Relaxed structures from a DFT study of gaseous Ag(Me-amd); name: (N,N'-dimethylacetamidinato)silver

They can include metastable forms and fragments. An ion may have rearranged or come apart. Learned potentials proposed many of the starting structures.

The neutral form of Ag(Me-amd) (1 Ag, 4 C, 9 H and 2 N atoms, singlet), relaxed in ωB97X-D3(BJ):
16
pbc="F F F"
Ag 1.545 1.891 1.539
C 1.393 0.83 -1.846
N 1.074 0.905 -0.438
C 0.131 0.156 0.117
C -0.695 -0.843 -0.663
N -0.067 0.319 1.42
C -1.068 -0.446 2.125
H 0.542 1.099 -2.503
H 2.201 1.543 -2.067
H 1.753 -0.169 -2.161
H -0.575 -1.849 -0.232
H -0.421 -0.883 -1.724
H -1.764 -0.587 -0.587
H -2.095 -0.276 1.744
H -0.886 -1.539 2.093
H -1.068 -0.152 3.185

The cation of Ag(Me-amd) (1 Ag, 4 C, 9 H and 2 N atoms, charge +1, doublet), relaxed in ωB97X-D3(BJ):
16
pbc="F F F"
Ag 1.61 1.94 1.592
C 1.401 0.847 -1.829
N 1.056 0.886 -0.424
C 0.096 0.11 0.081
C -0.73 -0.874 -0.695
N -0.057 0.311 1.394
C -1.048 -0.431 2.137
H 0.53 1.112 -2.453
H 2.21 1.561 -2.025
H 1.735 -0.163 -2.122
H -0.593 -1.887 -0.284
H -0.47 -0.895 -1.759
H -1.799 -0.625 -0.603
H -2.059 -0.238 1.738
H -0.864 -1.517 2.058
H -1.017 -0.137 3.193

The anion of Ag(Me-amd) (1 Ag, 4 C, 9 H and 2 N atoms, charge -1, doublet), relaxed in ωB97X-D3(BJ):
16
pbc="F F F"
Ag 1.3 1.803 1.718
C 1.558 1.316 -1.261
N 0.6 0.272 -1.516
C -0.07 -0.185 -0.489
C -1.061 -1.29 -0.842
N 0.035 0.217 0.792
C -0.808 -0.437 1.775
H 1.101 2.237 -0.837
H 2.359 1.014 -0.551
H 2.052 1.604 -2.207
H -0.834 -2.224 -0.302
H -1.005 -1.474 -1.922
H -2.094 -1.006 -0.576
H -1.895 -0.306 1.589
H -0.629 -1.53 1.86
H -0.609 -0.01 2.771
